Relaxed structures: P-31c Ti6O(0001) on Pm-3m Ni3Ge(111)

1 cell of Ti6O(0001) on 1 of Ni3Ge(111), with [2-1-10] along [10-1]; the film is strained by −2.2% and −2.2% in the plane and +1.2% along its normal. The learned potential PET-MAD placed the film on the substrate, for up to three pairs of terminations. DFT then relaxed up to 6 Å on each side of the interface, with the rest of the substrate held and the rest of the film rigid, and the same atoms of each slab alone.

The interface (6 Ge, 18 Ni, 3 O and 18 Ti atoms), relaxed in r2SCAN+rVV10:
45
Lattice="4.9824 0 0 -2.4912 4.3149 0 0 0 38.4" pbc="T T F"
Ge 2.489 1.442 6.624
Ni 0.001 1.446 6.734
Ni -1.238 3.596 6.739
Ni 1.247 3.598 6.734
Ni 1.247 0.727 8.725
Ni 3.725 0.725 8.721
Ge 0.002 2.878 8.716
Ni 2.49 2.872 8.724
Ge 0 0.002 10.749
Ni 2.489 0.001 10.743
Ni 1.246 2.159 10.744
Ni 3.736 2.156 10.742
Ni -0.038 1.445 12.779
Ge 2.486 1.44 12.766
Ni -1.232 3.625 12.778
Ni 1.254 3.567 12.781
Ni 3.691 0.658 14.803
Ni 1.202 0.787 14.803
Ge -0.005 2.879 14.843
Ni 2.562 2.878 14.806
Ge 4.978 0.003 16.805
Ni 2.334 0.017 16.906
Ni 3.797 2.019 16.909
Ni 1.333 2.281 16.911
Ti 3.352 0.015 19.04
Ti 0.792 1.425 19.05
Ti -1.669 2.932 19.043
Ti -0.006 0.024 21.34
Ti 2.496 1.489 21.286
Ti 0.015 2.924 21.292
O 1.656 2.899 22.562
Ti 3.325 0.017 23.817
Ti 0.831 1.479 23.815
Ti 3.308 2.891 23.815
Ti 0.008 0.024 26.084
Ti 2.482 1.453 26.082
Ti -0.008 2.915 26.083
O 1.656 0.027 27.331
Ti 3.306 0.016 28.56
Ti 0.831 1.452 28.561
Ti -1.657 2.906 28.559
Ti 2.468 1.492 30.805
Ti 0.03 2.896 30.816
Ti 2.463 4.305 30.807
O 1.656 2.894 31.835

The strained slab of P-31c Ti6O(0001) alone (3 O and 18 Ti atoms), relaxed in r2SCAN+rVV10:
21
Lattice="4.9824 0 0 -2.4912 4.3149 0 0 0 25.92" pbc="T T F"
Ti 3.3 0.035 6.59
Ti 0.808 1.452 6.582
Ti -1.661 2.899 6.593
Ti 4.965 0.018 8.788
Ti 2.473 1.482 8.788
Ti 0.024 2.906 8.787
O 1.66 2.909 10.055
Ti 3.331 0.028 11.304
Ti 0.833 1.486 11.308
Ti -1.672 2.908 11.304
Ti 0.005 0.032 13.576
Ti 2.479 1.461 13.574
Ti -0.011 2.923 13.575
O 1.653 0.035 14.823
Ti 3.303 0.024 16.052
Ti 0.828 1.46 16.053
Ti -1.66 2.914 16.051
Ti 2.466 1.5 18.297
Ti 0.028 2.904 18.308
Ti 2.46 4.313 18.299
O 1.653 2.902 19.327
